Relaxed structures: amorphous Hf oxynitride with 42% N

A learned potential made each cell by melting and quenching, and DFT then relaxed it at 0 K.

A cell of the glass, with its volume free (Hf37N26O35), relaxed in r2SCAN+rVV10:
98
Lattice="10.844 0 0 0 10.844 0 0 0 10.844" pbc="T T T"
O 5.992 2.392 0.337
O 8.471 1.338 0.425
O 9.811 3.489 0.407
O 2.087 9.547 0.818
N 2.917 3.047 0.957
N 4.865 7.977 0.992
N 9.764 9.878 1.02
N 5.957 10.775 1.204
Hf 7.96 3.204 1.344
Hf 10.236 5.364 1.309
Hf 2.483 7.591 1.437
Hf 0.639 0.041 1.527
Hf 4.466 1.709 1.626
N 8.666 6.783 1.674
O 0.561 7.147 1.657
N 3.322 5.738 1.903
Hf 5.317 6.109 1.87
Hf 7.824 0.116 2.065
Hf 4.8 9.601 2.421
O 0.814 4.477 2.508
O 6.528 4.505 2.505
Hf 9.846 8.235 2.555
N 3.38 0.284 2.741
Hf 2.752 3.997 2.762
N 9.117 4.186 2.801
O 10.837 1.369 2.921
O 7.336 1.878 2.895
O 3.271 8.361 3.09
O 0.689 9.562 3.259
N 4.409 2.784 3.379
O 8.922 9.987 3.511
Hf 8.109 5.897 3.551
O 6.405 9.708 3.566
O 6.163 6.945 3.672
Hf 10.629 3.278 3.912
O 1.814 2.974 4.319
Hf 6.3 3.277 4.287
N 9.638 7.087 4.263
Hf 2.997 1.382 4.435
Hf 10.352 0.059 4.62
Hf 2.217 9.154 4.656
O 1.988 7.202 4.983
Hf 5.99 8.483 5.117
N 7.658 4.661 5.229
O 4.171 9.728 5.185
O 9.67 1.884 5.272
N 1.534 0.219 5.435
O 5.103 4.387 5.541
O 10.545 4.292 5.718
O 7.1 2.146 5.872
O 4.072 1.591 6.108
N 10.27 9.441 6.14
Hf 9.727 7.5 6.213
N 7.56 7.641 6.229
O 4.827 7.117 6.289
Hf 8.794 3.422 6.563
Hf 6.489 5.726 6.596
Hf 2.767 6.832 6.668
O 6.272 9.992 6.682
N 2.722 4.755 6.976
Hf 4.264 3.373 7.134
O 2.519 8.978 7.071
Hf 4.138 10.603 7.131
N 0.64 6.637 7.385
Hf 0.764 10.443 7.425
Hf 7.167 0.94 7.46
Hf 0.792 4.572 7.519
O 8.564 5.265 7.639
O 6.04 4.176 7.809
O 10.387 3.03 7.942
Hf 7.189 8.548 8.055
N 5.435 1.271 8.289
N 2.476 0.533 8.352
O 9.968 0.468 8.459
O 8.075 2.441 8.479
N 6.478 6.845 8.782
N 9.07 8.044 8.859
N 4.682 9.383 9.04
N 3.898 3.416 9.23
O 7.498 10.372 9.162
Hf 0.538 7.282 9.281
N 0.675 9.352 9.273
O 1.411 3.853 9.472
Hf 8.435 6.052 9.471
Hf 9.83 2.25 9.704
Hf 2.675 9.767 9.745
Hf 2.426 2.063 9.83
Hf 5.875 3.797 9.764
Hf 9.549 9.836 9.804
Hf 4.797 7.381 9.909
Hf 5.664 0.146 10.025
N 2.634 7.084 10.008
N 10.35 5.811 10.119
O 7.602 4.555 10.608
Hf 3.008 4.829 10.56
O 3.696 0.61 10.682
O 0.643 1.227 10.668
N 5.013 5.411 10.711

A cell of the glass, with its volume free (Hf37N26O35), relaxed in r2SCAN+rVV10:
98
Lattice="10.767 0 0 0 10.767 0 0 0 10.767" pbc="T T T"
O 2.618 8.139 0.108
O 4.59 6 0.213
Hf 8.972 8.37 0.222
O 6.754 10.303 0.219
Hf 5.831 4.152 0.436
N 4.174 0.122 0.472
Hf 9.007 3.833 0.542
Hf 8.272 0.863 0.789
N 10.024 2.05 0.839
Hf 0.661 6.378 1.054
Hf 3.352 1.909 1.216
N 7.646 7.344 1.23
O 5.129 8.373 1.311
O 9.469 10.03 1.337
O 7.413 4.586 1.647
N 10.19 4.965 1.698
O 2.439 5.677 1.803
O 10.007 7.601 1.877
Hf 3.402 7.564 2.018
Hf 5.504 10.29 1.989
N 4.734 3.461 2.095
O 2.044 2.977 2.388
N 1.335 0.111 2.45
N 7.059 1.021 2.518
O 1.507 7.917 2.5
Hf 0.33 1.858 2.638
Hf 8.56 6.159 2.663
Hf 0.015 9.257 2.854
O 4.251 1.036 2.979
Hf 3.331 4.552 3.133
O 3.923 9.116 3.389
O 6.62 9.34 3.376
Hf 6.046 2.457 3.496
O 4.294 6.429 3.459
Hf 2.743 0.007 3.973
N 9.675 1.349 4.051
O 7.572 3.754 4.173
N 7.165 6.607 4.219
Hf 5.637 7.892 4.336
N 9.833 6.423 4.396
N 9.423 9.426 4.403
Hf 7.67 10.688 4.479
O 2.238 4.354 4.84
O 1.53 1.409 4.875
O 1.379 9.479 4.949
O 4.947 4.469 5.083
N 6.147 1.366 5.188
Hf 8.862 2.708 5.399
Hf 6.803 5.083 5.558
Hf 0.402 5.554 5.553
O 2.081 6.811 5.57
Hf 8.846 7.751 5.647
Hf 10.551 0.015 5.66
N 7.084 9.127 5.935
O 3.725 10.393 5.854
N 10.505 3.655 6.054
Hf 3.535 5.457 6.18
N 4.601 7.423 6.174
Hf 2.811 8.562 6.216
N 8.648 0.947 6.48
Hf 1.483 2.643 6.46
Hf 4.876 1.073 6.774
O 7.713 3.757 6.871
N 3.525 2.662 7.023
N 7.367 6.548 6.969
N 9.882 9.206 7.044
O 1.87 4.786 7.294
N 10.295 6.405 7.324
O 0.631 0.972 7.391
Hf 6.126 8.157 7.47
Hf 8.259 10.257 7.79
O 6.183 10.305 8.112
O 5.987 2.067 8.225
O 4.138 5.339 8.187
N 2.272 8.25 8.151
Hf 0.233 8.219 8.406
O 3.836 0.243 8.623
Hf 7.916 2.59 8.565
Hf 3.187 3.592 8.741
Hf 0.318 4.982 8.687
Hf 8.357 6.168 8.67
O 1.176 3.004 8.786
O 4.89 8.085 9.164
N 7.744 8.135 9.219
N 8.864 0.81 9.307
N 9.282 4.138 9.266
Hf 3.307 6.842 9.43
Hf 0.19 1.232 9.472
O 0.593 9.966 9.615
Hf 5.557 0.709 9.745
O 6.834 5.473 9.848
O 1.874 5.416 9.947
N 10.308 6.949 9.987
Hf 2.693 10.092 9.963
O 4.282 2.837 10.297
O 1.931 1.205 10.564
N 7.139 2.54 10.593
Hf 6.155 7.36 10.655

A cell of the glass, with its volume free (Hf38N26O37), relaxed in r2SCAN+rVV10:
101
Lattice="10.7455 0 0 0 10.7455 0 0 0 10.7455" pbc="T T T"
Hf 1.179 2.736 0.162
N 6.127 7.828 0.188
Hf 4.622 3.2 0.293
N 2.954 4.346 0.333
Hf 10.112 5.406 0.49
O 3.008 1.55 0.637
N 7.311 2.894 0.607
O 3.359 7.044 0.634
O 3.449 9.626 0.557
Hf 10.189 10.467 0.594
O 5.953 10.63 0.779
O 0.835 6.724 0.962
O 0.99 9.198 1.263
Hf 7.657 7.337 1.593
O 0.709 1.07 1.666
N 0.22 3.828 1.65
Hf 4.717 8.397 1.677
Hf 6.833 1.25 1.798
O 8.811 0.647 1.85
Hf 2.431 5.573 1.963
O 5.138 2.433 2.117
N 8.697 5.531 2.068
N 9.207 8.671 2.135
Hf 2.385 10.601 2.207
Hf 7.137 4.226 2.25
O 6.11 6.088 2.618
Hf 0.195 7.857 2.687
Hf 10.178 2.248 2.771
O 6.574 8.76 2.881
O 3.648 7.065 3.062
N 3.873 9.621 3.265
N 8.317 3.139 3.49
N 3.3 4.525 3.531
Hf 8.402 9.962 3.49
O 6.781 0.446 3.648
O 2.595 1.335 3.607
N 0.872 6.036 3.613
N 1.153 9.298 3.842
Hf 4.094 2.664 3.863
Hf 9.656 4.975 3.94
O 5.793 3.881 4.063
O 9.804 0.611 4.258
N 0.279 3.258 4.397
Hf 5.032 5.922 4.375
O 8.985 6.749 4.522
Hf 2.724 8.172 4.614
Hf 5.482 9.831 4.567
Hf 1.765 4.636 4.936
O 4.756 1.193 5.14
N 5.562 7.79 5.377
N 8.609 9.207 5.376
Hf 7.065 3.469 5.611
Hf 2.769 0.642 5.705
Hf 9.856 2.131 5.732
O 6.611 5.486 5.694
O 3.103 6.319 5.684
Hf 10.689 9.664 5.701
O 2.878 3.02 5.793
N 8.995 4.132 5.884
O 3.515 9.469 5.946
Hf 7.709 7.206 5.96
O 7.812 1.588 6.18
O 1.183 8.112 6.21
N 0.784 0.759 6.269
N 6.01 10.169 6.533
O 0.83 5.096 6.802
O 5.419 3.135 6.965
Hf 7.972 10.329 7.097
Hf 5.069 8.466 7.415
Hf 5.55 1.136 7.504
Hf 1.931 6.733 7.47
N 3.46 0.976 7.556
N 8.762 6.467 7.636
Hf 3.384 3.124 7.747
Hf 9.779 4.638 7.713
N 9.946 9.848 7.722
O 9.892 2.443 7.774
N 7.264 8.529 8.135
O 5.501 6.535 8.215
O 3.062 5.06 8.32
Hf 0.369 0.768 8.372
O 7.941 4.163 8.73
N 3.246 7.793 8.695
N 7.281 0.791 8.815
Hf 9.391 8.076 8.826
O 4.933 10.057 8.947
O 1.873 2.288 8.982
O 0.586 7.325 9.001
Hf 7.196 6.015 9.191
O 4.634 2.241 9.332
Hf 8.357 2.339 9.582
N 1.433 10.243 9.646
Hf 3.302 0.411 9.655
O 10.627 4.249 9.685
Hf 4.119 6.084 9.712
Hf 6.721 9.628 9.926
N 10.144 1.45 10.191
Hf 1.94 8.314 10.281
O 8.782 9.477 10.286
O 5.671 4.906 10.387
N 8.679 6.735 10.434

A cell of the glass, with its volume free (Hf37N26O35), relaxed in r2SCAN+rVV10:
98
Lattice="10.7517 0 0 0 10.7517 0 0 0 10.7517" pbc="T T T"
Hf 9.265 2.593 0.005
O 1.761 0.429 0.076
O 3.562 8.228 0.176
O 5.705 10.414 0.398
N 7.319 1.745 0.468
Hf 5.277 1.693 0.61
N 0.263 3.842 0.591
Hf 7.075 5.799 0.631
O 8.9 9.486 0.569
Hf 3.595 4.633 0.937
N 8.93 6.818 0.892
O 10.318 1.274 0.991
Hf 5.237 8.603 1.105
Hf 0.259 10.042 1.173
Hf 1.52 2.228 1.332
N 8.336 4.194 1.271
Hf 2.064 7.42 1.384
Hf 10.053 5.237 1.735
N 5.426 3.993 1.946
O 3.658 1.096 2.051
N 6.352 7.114 2.233
O 3.473 6.184 2.436
Hf 8.291 8.453 2.353
N 1.639 9.052 2.45
N 2.511 3.584 2.546
O 0.809 6.471 2.71
Hf 7.342 3.222 2.754
O 1.096 0.862 2.861
O 4.387 9.218 2.943
N 9.901 9.565 3.026
O 5.98 1.749 3.305
Hf 5.298 5.644 3.344
O 10.625 4.3 3.417
N 7.064 9.724 3.469
Hf 2.784 10.453 3.451
Hf 4.053 2.549 3.555
O 9.113 7.007 3.57
N 8.78 1.996 3.824
Hf 1.908 5.002 3.933
Hf 0.264 8.128 4.006
Hf 10.251 0.496 4.225
N 7.071 4.726 4.286
Hf 7.239 0.749 4.609
Hf 5.577 8.811 4.599
N 4.101 4.336 4.677
N 3.156 1.254 4.924
O 1.119 9.904 4.909
O 5.033 6.86 5.011
Hf 9.941 3.548 5.125
O 1.898 6.837 5.089
Hf 8.145 6.364 5.242
O 0.274 1.875 5.556
O 3.696 9.014 5.588
N 1.215 4.269 5.726
O 10.094 7.848 5.817
N 8.965 0.118 6.012
O 6.365 2.132 6.003
Hf 5.72 4.071 5.979
O 7.152 7.967 5.969
O 6.074 10.305 5.955
N 9.581 5.342 6.148
Hf 2.154 2.54 6.298
Hf 3.517 6.997 6.442
O 8.784 2.949 6.739
Hf 2.179 9.987 6.663
Hf 0.525 6.428 6.76
O 4.22 2.78 6.995
O 7.067 5.373 7.002
Hf 7.883 9.507 7.022
Hf 5.312 0.975 7.411
O 4.674 5.251 7.362
N 1.68 8.26 7.477
Hf 9.939 1.478 7.589
N 1.248 0.91 7.669
O 2.288 5.869 7.858
Hf 8.881 4.698 7.986
O 3.668 10.672 7.961
O 4.331 7.654 8.222
O 2.166 3.186 8.361
O 6.775 10.645 8.358
N 10.459 6.038 8.724
Hf 5.914 6.369 8.677
O 8.641 8.76 8.679
Hf 4.121 3.758 8.841
N 10.054 3.245 8.913
Hf 2.613 1.191 9.238
Hf 2.451 7.506 9.241
O 9.141 0.827 9.302
N 4.943 1.876 9.301
O 7.787 5.716 9.407
Hf 0.975 4.506 9.486
Hf 9.69 7.612 9.933
N 5.175 5.091 10.09
Hf 7.62 10.656 10.227
O 6.296 7.657 10.339
N 2.211 5.852 10.603
N 0.76 8.332 10.623
N 3.051 2.928 10.664

A cell of the glass, with its volume free (Hf38N26O37), relaxed in r2SCAN+rVV10:
101
Lattice="10.8763 0 0 0 10.8763 0 0 0 10.8763" pbc="T T T"
N 6.181 2.288 0.023
Hf 2.014 10.795 0.522
O 0.112 6.167 0.611
O 9.208 8.181 0.605
Hf 1.182 4.487 0.682
O 3.471 9.334 0.67
Hf 10.245 1.837 0.755
N 6.56 10.457 0.903
O 9.191 10.818 0.912
N 6.294 7.039 1.227
O 0.769 9.097 1.154
Hf 7.231 3.743 1.301
Hf 4.418 2.208 1.366
O 2.585 2.928 1.376
Hf 4.582 5.703 1.378
Hf 5.306 8.87 1.368
Hf 8.224 6.635 1.654
O 0.679 0.738 1.904
O 2.585 5.416 1.879
N 8.663 2.422 1.956
O 0.313 3.278 2.143
Hf 7.685 0.672 2.278
N 5.33 3.975 2.302
Hf 10.009 9.391 2.356
N 3.416 0.831 2.662
N 8.158 4.969 2.806
O 4.132 7.014 2.938
O 6.115 1.645 3.184
Hf 1.759 1.937 3.206
N 8.772 7.936 3.218
N 5.735 9.431 3.435
Hf 9.882 4.189 3.45
O 0.459 5.753 3.629
N 8.817 10.65 3.814
Hf 2.553 5.664 3.867
O 0.289 8.822 3.94
Hf 4.735 0.357 4.106
Hf 5.748 3.478 4.354
O 2.145 3.641 4.417
O 0.981 0.571 4.605
Hf 4.458 8.135 4.572
Hf 7.448 9.067 4.644
Hf 10.089 7.123 4.669
O 10.158 2.762 4.836
O 2.551 7.379 4.994
N 4.45 4.944 5.059
Hf 9.973 0.75 5.333
O 9.511 5.221 5.314
N 3.609 9.931 5.306
N 4.518 1.988 5.438
Hf 1.598 9.227 5.445
O 7.036 4.209 5.763
N 5.961 7.601 5.758
O 8.538 7.816 5.84
O 8.209 1.804 5.858
Hf 3.288 3.532 6.204
N 6.695 10.221 6.276
Hf 8.994 3.616 6.418
N 0.239 7.734 6.452
Hf 5.777 5.73 6.627
O 9.537 10.32 6.927
Hf 3.478 0.413 6.995
N 1.69 10.345 7.123
O 2.313 5.071 7.16
Hf 7.35 0.861 7.359
O 10.586 1.697 7.426
O 2.515 2.199 7.578
Hf 9.288 8.318 7.6
O 4.673 4.18 7.737
O 10.516 4.369 7.718
Hf 0.778 6.221 7.66
Hf 5.901 8.78 7.651
O 5.668 1.642 8.209
N 4.767 6.995 8.16
O 8.149 3.139 8.345
O 7.057 5.369 8.289
N 4.385 10.107 8.37
Hf 0.264 10.761 8.431
N 7.597 8.029 8.689
Hf 0.826 2.824 8.767
O 9.997 6.668 8.874
Hf 3.521 5.51 9.028
Hf 6.15 3.482 9.11
O 7.641 0.143 9.198
N 1.882 7.052 9.153
O 9.989 9.309 9.331
Hf 9.124 4.795 9.377
Hf 3.458 8.555 9.551
O 1.664 9.591 9.741
O 2.085 4.175 9.774
Hf 6.25 6.69 9.865
Hf 5.535 0.327 9.961
N 0.754 1.153 10.025
N 5.766 8.896 10.062
N 5.084 4.821 10.314
N 10.4 3.543 10.384
Hf 0.312 7.897 10.448
Hf 7.943 9.447 10.383
O 3.747 0.949 10.721
O 3.977 6.936 10.698
N 7.84 5.226 10.848
